Relaxed point defects in BiKO2 (C2/c)

Each is one defect in a periodic cell, named by the atoms that it adds and removes. Nearby atoms may have rearranged, and its site needn't be the most stable one. Unless it was free, the lattice is the bulk crystal's, which may come from another functional.

One K vacancy (Bi24K23O48, charge -1), relaxed in r2SCAN:
95
Lattice="1.0156 -7.9705 9.7784 1.0156 7.9705 9.7784 -12.2807 0 -4.8863" pbc="T T T"
O -11.556 -0.508 -3.815
O -5.404 0.501 -1.364
K -10.931 -1.039 -1.217
Bi -7.001 -0.859 -1.218
O -8.598 0.5 -1.079
O -11.064 -4.48 1.08
O -7.13 -0.543 1.093
O -11.019 3.467 1.133
K -8.748 -2.925 1.25
Bi -0.867 0.866 1.217
K -4.81 1.028 1.226
Bi -8.742 0.806 1.251
O -10.334 -0.549 1.397
O -2.456 -0.51 1.364
O -4.915 -3.439 3.519
O -8.83 0.506 3.538
O -0.969 0.538 3.527
O -4.885 4.513 3.516
K -2.475 3.051 3.57
Bi -6.505 -4.81 3.674
K -6.511 -1.046 3.688
Bi -2.566 -0.822 3.67
K -10.402 2.941 3.683
Bi -6.485 3.163 3.66
K -10.523 -4.912 3.762
O -8.107 -3.461 3.82
Bi -10.461 -0.83 3.777
O -4.157 0.544 3.813
O -8.077 4.532 3.813
O -6.586 -4.486 5.967
O -2.678 -0.507 5.985
O -10.485 -0.319 5.977
O -6.59 3.497 5.973
K -8.179 -6.955 6.103
Bi -8.234 -3.182 6.138
Bi -0.389 -3.113 6.087
K -4.281 -2.915 6.113
Bi -4.262 0.867 6.116
K -8.168 1.099 6.11
K -0.351 1.057 6.125
Bi -0.329 4.838 6.126
Bi -8.186 4.86 6.115
K -4.244 5.044 6.087
O -1.975 -4.486 6.202
O -9.7 -4.656 6.297
O -5.863 -0.495 6.253
O -9.779 3.496 6.251
O -1.935 3.474 6.255
O -0.515 -3.405 8.35
O -8.303 -3.486 8.438
O -4.398 0.534 8.421
O -8.31 4.527 8.421
O -0.469 4.501 8.447
Bi -2.054 -4.814 8.538
K -9.97 -1.08 8.485
K -2.06 6.93 8.542
K -5.984 -5.056 8.557
Bi -9.911 -4.841 8.579
K -2.024 -1.06 8.624
Bi -5.991 -0.831 8.555
K -5.989 2.956 8.555
Bi -9.907 3.156 8.559
Bi -2.068 3.151 8.558
O -3.672 -3.469 8.679
O -7.589 0.53 8.685
O 0.249 0.57 8.712
O -3.665 4.522 8.689
O -2.274 -4.634 10.816
O -6.124 -0.492 10.855
O -2.2 3.5 10.862
Bi -3.749 -3.168 10.978
K -7.701 -2.915 11.001
Bi -7.727 0.868 10.986
Bi 0.147 0.978 10.999
K -3.818 1.101 11.002
Bi -3.795 4.862 10.993
K 0.154 5.054 10.996
O -5.392 -4.478 11.146
O -9.311 -0.507 11.121
O -1.508 -0.31 11.137
O -5.391 3.498 11.139
Bi -1.525 -0.823 13.338
O -7.822 0.547 13.289
O 0.048 0.576 13.285
K -5.473 -1.044 13.424
Bi -9.412 -0.819 13.436
K -1.578 2.95 13.43
O 0.775 4.507 13.546
O 0.822 -3.441 13.646
O -3.156 0.512 13.576
O -1.649 -0.542 15.712
Bi -3.243 0.812 15.863
K 0.652 1.069 15.869
O -4.847 -0.545 16.023
O 1.271 0.541 18.466
